Relaxed structures: PtCuF4

A uniaxial stress strained PtCuF4 along [100]. Positive strain is tensile. Indices refer to the conventional cell of the ordered crystal (Immm). The atoms and the rest of the lattice relaxed, so that the only stress is the imposed one.

PtCuF4 (Immm), spin-polarized, unstable to distortion according to a learned potential, relaxed in r2SCAN:
{"group": "Immm", "cell": {"a": 2.91, "b": 7.014, "c": 7.752}, "sites": [["Cu", "2a", 0, 0, 0], ["F", "4h", 0, 0.2834, 0.5], ["F", "4i", 0, 0, 0.2451], ["Pt", "2c", 0, 0, 0.5]]}

PtCuF4 (Immm), spin-polarized, unstable to distortion according to a learned potential, relaxed in PBEsol:
{"group": "Immm", "cell": {"a": 2.864, "b": 6.987, "c": 7.813}, "sites": [["Cu", "2a", 0, 0, 0], ["F", "4h", 0, 0.2839, 0.5], ["F", "4i", 0, 0, 0.2479], ["Pt", "2c", 0, 0, 0.5]]}

PtCuF4 (Immm), -1.5% uniaxial strain along [100], spin-polarized, relaxed in r2SCAN:
{"group": "Immm", "cell": {"a": 2.866, "b": 7.057, "c": 7.755}, "sites": [["Cu", "2a", 0, 0, 0], ["F", "4h", 0, 0.2817, 0.5], ["F", "4i", 0, 0, 0.2452], ["Pt", "2c", 0, 0, 0.5]]}

PtCuF4 (Immm), -1.5% uniaxial strain along [100], spin-polarized, relaxed in PBEsol:
{"group": "Immm", "cell": {"a": 2.821, "b": 7.035, "c": 7.81}, "sites": [["Cu", "2a", 0, 0, 0], ["F", "4h", 0, 0.282, 0.5], ["F", "4i", 0, 0, 0.2478], ["Pt", "2c", 0, 0, 0.5]]}

PtCuF4 (Immm), +1.5% uniaxial strain along [100], spin-polarized, relaxed in r2SCAN:
{"group": "Immm", "cell": {"a": 2.953, "b": 6.971, "c": 7.749}, "sites": [["Cu", "2a", 0, 0, 0], ["F", "4h", 0, 0.2852, 0.5], ["F", "4i", 0, 0, 0.245], ["Pt", "2c", 0, 0, 0.5]]}

PtCuF4 (Immm), +1.5% uniaxial strain along [100], spin-polarized, relaxed in PBEsol:
{"group": "Immm", "cell": {"a": 2.907, "b": 6.937, "c": 7.815}, "sites": [["Cu", "2a", 0, 0, 0], ["F", "4h", 0, 0.2859, 0.5], ["F", "4i", 0, 0, 0.248], ["Pt", "2c", 0, 0, 0.5]]}

PtCuF4 (Immm), +3% uniaxial strain along [100], spin-polarized, relaxed in r2SCAN:
{"group": "Immm", "cell": {"a": 2.997, "b": 6.928, "c": 7.747}, "sites": [["Cu", "2a", 0, 0, 0], ["F", "4h", 0, 0.2869, 0.5], ["F", "4i", 0, 0, 0.2449], ["Pt", "2c", 0, 0, 0.5]]}

PtCuF4 (Immm), +3% uniaxial strain along [100], spin-polarized, relaxed in PBEsol:
{"group": "Immm", "cell": {"a": 2.95, "b": 6.888, "c": 7.818}, "sites": [["Cu", "2a", 0, 0, 0], ["F", "4h", 0, 0.2879, 0.5], ["F", "4i", 0, 0, 0.2481], ["Pt", "2c", 0, 0, 0.5]]}

PtCuF4 (Immm), +3% uniaxial strain along [100], other dimensions held, spin-polarized, relaxed in r2SCAN:
{"group": "Immm", "cell": {"a": 2.997, "b": 7.014, "c": 7.752}, "sites": [["Cu", "2a", 0, 0, 0], ["F", "4h", 0, 0.2845, 0.5], ["F", "4i", 0, 0, 0.2448], ["Pt", "2c", 0, 0, 0.5]]}

PtCuF4 (Immm), +3% uniaxial strain along [100], other dimensions held, spin-polarized, relaxed in PBEsol:
{"group": "Immm", "cell": {"a": 2.95, "b": 6.987, "c": 7.813}, "sites": [["Cu", "2a", 0, 0, 0], ["F", "4h", 0, 0.2848, 0.5], ["F", "4i", 0, 0, 0.2476], ["Pt", "2c", 0, 0, 0.5]]}
